Relaxed surfaces of TaCaN2 (R-3m)

Miller indices refer to the conventional cell with roughly a = 3.1 Å, c = 16.7 Å. A slab's termination, or an adsorbate's site, needn't be the most stable one. Unless it was free, the lattice is the bulk crystal's, which may come from another functional.

A (10-14) slab (7 Ca, 14 N and 7 Ta atoms), relaxed in r2SCAN:
28
Lattice="3.1629 0 0 0 6.6409 0 0 0 28.9744" pbc="T T F"
Ca 1.581 1.785 7.479
N 0 3.759 7.546
N 0 6.577 7.666
Ta 1.581 5.133 7.841
N 1.581 5.16 9.785
N 1.581 1.543 9.901
Ca 0 3.272 9.948
Ta 0 0.117 9.976
Ta 1.581 1.469 12.124
N 0 6.628 12.137
Ca 1.581 4.831 12.192
N 0 2.992 12.355
N 1.581 1.554 14.378
Ta 0 3.013 14.487
Ca 0 6.333 14.487
N 1.581 4.472 14.597
N 0 3.033 16.619
Ca 1.581 1.195 16.782
N 0 6.038 16.837
Ta 1.581 4.556 16.85
Ca 0 2.754 19.026
Ta 0 5.908 18.998
N 1.581 4.482 19.073
N 1.581 0.866 19.189
Ta 1.581 0.893 21.134
N 0 6.089 21.309
N 0 2.267 21.428
Ca 1.581 4.241 21.496
